Relaxed crystal structures

MnFe6Al3 (P21/m), relaxed in r2SCAN:
{"group": "P2_1/m", "cell": {"a": 6.276, "b": 4.028, "c": 10.891, "beta": 114.41}, "sites": [["Mn", "2e", -0.0262, 0.25, 0.4152], ["Fe", "2e", 0.0843, 0.25, 0.739], ["Fe", "2e", 0.2971, 0.25, 0.3277], ["Fe", "2e", 0.5016, 0.25, 0.9395], ["Fe", "2e", 0.6979, 0.25, 0.5408], ["Fe", "2e", 0.7659, 0.25, 0.8197], ["Fe", "2e", 0.9, 0.25, 0.136], ["Al", "2e", 0.1709, 0.25, 0.0144], ["Al", "2e", 0.3659, 0.25, 0.6135], ["Al", "2e", 0.5789, 0.25, 0.2119]]}

MnFe3Pd4 (P4mm), relaxed in r2SCAN:
{"group": "P4mm", "cell": {"a": 4.092, "c": 6.681}, "sites": [["Mn", "1a", 0, 0, 0], ["Fe", "1b", 0.5, 0.5, 0.0158], ["Fe", "2c", 0.5, 0, 0.2416], ["Pd", "1a", 0, 0, 0.4705], ["Pd", "1b", 0.5, 0.5, 0.4751], ["Pd", "2c", 0.5, 0, 0.7668]]}

MnFe3Pt5 (Cm), relaxed in r2SCAN:
{"group": "Cm", "cell": {"a": 4.809, "b": 8.082, "c": 6.661, "beta": 90.89}, "sites": [["Pt", "2a", 0, 0, 0], ["Fe", "4b", -0.0074, 0.3393, 0.0028], ["Fe", "2a", 0.3182, 0, 0.3332], ["Pt", "4b", 0.3194, 0.3295, 0.3225], ["Mn", "2a", 0.6935, 0, 0.6614], ["Pt", "4b", 0.6926, 0.3312, 0.675]]}

MnFe3Pd5 (C2), relaxed in r2SCAN:
{"group": "C2", "cell": {"a": 4.752, "b": 8.125, "c": 6.592, "beta": 92.06}, "sites": [["Pd", "2a", 0, 0, 0], ["Fe", "2a", 0, 0.3352, 0], ["Mn", "2a", 0, 0.6662, 0], ["Fe", "4c", 0.3238, -0.0029, 0.3427], ["Pd", "4c", 0.321, 0.3304, 0.327], ["Pd", "4c", 0.322, 0.6663, 0.3295]]}

Fe3Pt5Al (C2), relaxed in r2SCAN:
{"group": "C2", "cell": {"a": 4.811, "b": 8.12, "c": 6.58, "beta": 92.66}, "sites": [["Pt", "2a", 0, 0, 0], ["Fe", "2a", 0, 0.3401, 0], ["Al", "2a", 0, 0.67, 0], ["Fe", "4c", 0.3207, -0.0041, 0.3446], ["Pt", "4c", 0.3169, 0.327, 0.3241], ["Pt", "4c", 0.3146, 0.6667, 0.3231]]}

Fe3Pd5Al (C2), relaxed in r2SCAN:
{"group": "C2", "cell": {"a": 4.801, "b": 8.048, "c": 6.54, "beta": 92.83}, "sites": [["Pd", "2a", 0, 0, 0], ["Fe", "2a", 0, 0.3398, 0], ["Al", "2a", 0, 0.6673, 0], ["Fe", "4c", 0.3231, -0.0069, 0.3429], ["Pd", "4c", 0.3201, 0.3243, 0.3244], ["Pd", "4c", 0.3171, 0.6643, 0.3254]]}

Fe2Pt3Al (Pmmm), relaxed in r2SCAN:
{"group": "Pmmm", "cell": {"a": 2.785, "b": 8.279, "c": 3.654}, "sites": [["Al", "1a", 0, 0, 0], ["Fe", "2m", 0, 0.3464, 0], ["Pt", "1h", 0.5, 0.5, 0.5], ["Pt", "2p", 0.5, 0.1668, 0.5]]}

Fe10Pt17Al3 (P-1), relaxed in r2SCAN:
{"group": "P-1", "cell": {"a": 4.642, "b": 8.3, "c": 11.499, "alpha": 75.96, "beta": 84.85, "gamma": 90.38}, "sites": [["Al", "1a", 0, 0, 0], ["Fe", "2i", 0.0015, 0.3481, -0.0015], ["Pt", "1e", 0.5, 0.5, 0], ["Pt", "2i", 0.4986, 0.1664, 0.0028], ["Al", "2i", 0.5565, 0.9284, 0.2019], ["Fe", "2i", 0.5656, 0.2777, 0.2049], ["Fe", "2i", 0.5767, 0.5874, 0.204], ["Pt", "2i", 0.0372, 0.1033, 0.1909], ["Pt", "2i", 0.0799, 0.4339, 0.198], ["Pt", "2i", 0.07, 0.7677, 0.1899], ["Pt", "2i", 0.209, 0.8726, 0.394], ["Pt", "2i", 0.2075, 0.1949, 0.4004], ["Fe", "2i", 0.1989, 0.5311, 0.3996], ["Fe", "2i", 0.7094, 0.0337, 0.4043], ["Pt", "2i", 0.7017, 0.3678, 0.4012], ["Pt", "2i", 0.6983, 0.6986, 0.3947]]}

Fe10Pt17Al3 (C2), relaxed in r2SCAN:
{"group": "C2", "cell": {"a": 22.285, "b": 8.294, "c": 4.65, "beta": 95.91}, "sites": [["Al", "2a", 0, 0, 0], ["Fe", "2a", 0, 0.3435, 0], ["Fe", "2a", 0, 0.6486, 0], ["Pt", "2b", 0, 0.4974, 0.5], ["Pt", "2b", 0, 0.1653, 0.5], ["Pt", "2b", 0, 0.8315, 0.5], ["Al", "4c", 0.1009, 0.9962, 0.6554], ["Fe", "4c", 0.1011, 0.3422, 0.6695], ["Fe", "4c", 0.1023, 0.6532, 0.6757], ["Pt", "4c", 0.0972, 0.1652, 0.1405], ["Pt", "4c", 0.0989, 0.4979, 0.1799], ["Pt", "4c", 0.0945, 0.8298, 0.1608], ["Pt", "4c", 0.1992, 0.0017, 0.4015], ["Pt", "4c", 0.2013, 0.3278, 0.4055], ["Fe", "4c", 0.1987, 0.6641, 0.3991], ["Fe", "4c", 0.2031, 0.1678, 0.9049], ["Pt", "4c", 0.1992, 0.4998, 0.9005], ["Pt", "4c", 0.1963, 0.8292, 0.8925]]}

Fe10Pd17Al3 (C2), relaxed in r2SCAN:
{"group": "C2", "cell": {"a": 22.288, "b": 8.277, "c": 4.6, "beta": 97.2}, "sites": [["Al", "2a", 0, 0, 0], ["Fe", "2a", 0, 0.3452, 0], ["Fe", "2a", 0, 0.6491, 0], ["Pd", "2b", 0, 0.4971, 0.5], ["Pd", "2b", 0, 0.1649, 0.5], ["Pd", "2b", 0, 0.8315, 0.5], ["Al", "4c", 0.1023, 0.9977, 0.6546], ["Fe", "4c", 0.1023, 0.3409, 0.6678], ["Fe", "4c", 0.1028, 0.6546, 0.6738], ["Pd", "4c", 0.0964, 0.1654, 0.1443], ["Pd", "4c", 0.0989, 0.4987, 0.1763], ["Pd", "4c", 0.0944, 0.8309, 0.1594], ["Pd", "4c", 0.1991, 0.0036, 0.4022], ["Pd", "4c", 0.2008, 0.3284, 0.4047], ["Fe", "4c", 0.1988, 0.6654, 0.4025], ["Fe", "4c", 0.2021, 0.1708, 0.9058], ["Pd", "4c", 0.2001, 0.5023, 0.9043], ["Pd", "4c", 0.1967, 0.8312, 0.896]]}

Fe10Pt17Al3 (P-1), relaxed in r2SCAN:
{"group": "P-1", "cell": {"a": 4.63, "b": 8.314, "c": 11.157, "alpha": 90.2, "beta": 84.71, "gamma": 90.18}, "sites": [["Al", "1a", 0, 0, 0], ["Fe", "2i", 0.0072, 0.3486, -0.0015], ["Pt", "1e", 0.5, 0.5, 0], ["Pt", "2i", 0.5142, 0.1672, 0.0048], ["Fe", "2i", 0.5592, 0.9896, 0.2069], ["Al", "2i", 0.5594, 0.3301, 0.2018], ["Fe", "2i", 0.5589, 0.674, 0.2044], ["Pt", "2i", 0.063, 0.164, 0.1894], ["Pt", "2i", 0.0482, 0.5, 0.1987], ["Pt", "2i", 0.0637, 0.8321, 0.1909], ["Fe", "2i", 0.1978, -0.0029, 0.3989], ["Pt", "2i", 0.2107, 0.3353, 0.3968], ["Pt", "2i", 0.2065, 0.6627, 0.4], ["Fe", "2i", 0.7088, 0.5001, 0.4055], ["Pt", "2i", 0.6992, 0.1616, 0.3956], ["Pt", "2i", 0.7, 0.8341, 0.3983]]}

Fe10Pt17Al3 (P2/m), relaxed in r2SCAN:
{"group": "P2/m", "cell": {"a": 4.645, "b": 8.313, "c": 11.113, "beta": 94.58}, "sites": [["Al", "1a", 0, 0, 0], ["Fe", "2i", 0, 0.351, 0], ["Pt", "1e", 0.5, 0.5, 0], ["Pt", "2j", 0.5, 0.168, 0], ["Al", "2m", 0.4362, 0, 0.2024], ["Fe", "4o", 0.4363, 0.3437, 0.2053], ["Pt", "4o", 0.9308, 0.1662, 0.1912], ["Pt", "2n", 0.9374, 0.5, 0.1988], ["Fe", "2m", 0.8214, 0, 0.4052], ["Pt", "4o", 0.7972, 0.3361, 0.4007], ["Fe", "2n", 0.2959, 0.5, 0.4035], ["Pt", "4o", 0.3102, 0.1643, 0.3927]]}

Fe10Pd17Al3 (Cmmm), relaxed in r2SCAN:
{"group": "Cmmm", "cell": {"a": 3.91, "b": 19.38, "c": 11.088}, "sites": [["Al", "2a", 0, 0, 0], ["Al", "4i", 0, 0.1891, 0], ["Pd", "4i", 0, 0.4132, 0], ["Pd", "4l", 0, 0.5, 0.1934], ["Pd", "8n", 0, 0.0997, 0.1769], ["Pd", "8n", 0, 0.2993, 0.1529], ["Fe", "4k", 0, 0, 0.3412], ["Fe", "8n", 0, 0.2032, 0.3286], ["Fe", "8n", 0, 0.3932, 0.3367], ["Pd", "2c", 0.5, 0, 0.5], ["Pd", "4j", 0, 0.1021, 0.5], ["Pd", "4j", 0, 0.2982, 0.5]]}

Fe10Pd17Al3 (Cmm2), relaxed in r2SCAN:
{"group": "Cmm2", "cell": {"a": 4.016, "b": 20.01, "c": 10.427}, "sites": [["Al", "2a", 0, 0, 0], ["Al", "4e", 0, 0.1894, 0.0028], ["Pd", "4e", 0, 0.4092, 0.0093], ["Pd", "2b", 0, 0.5, 0.2012], ["Pd", "4e", 0, 0.1004, 0.1891], ["Pd", "4e", 0, 0.2982, 0.1657], ["Fe", "2a", 0, 0, 0.3512], ["Fe", "4e", 0, 0.2022, 0.3389], ["Fe", "4e", 0, 0.3953, 0.3465], ["Fe", "2b", 0, 0.5, 0.4921], ["Fe", "4e", 0, 0.1034, 0.4909], ["Fe", "4e", 0, 0.2973, 0.4931], ["Pd", "2a", 0, 0, 0.6398], ["Pd", "4e", 0, 0.2013, 0.6545], ["Pd", "4e", 0, 0.3973, 0.6449], ["Pd", "2b", 0, 0.5, 0.8219], ["Pd", "4e", 0, 0.0984, 0.8332], ["Pd", "4e", 0, 0.2983, 0.8537]]}
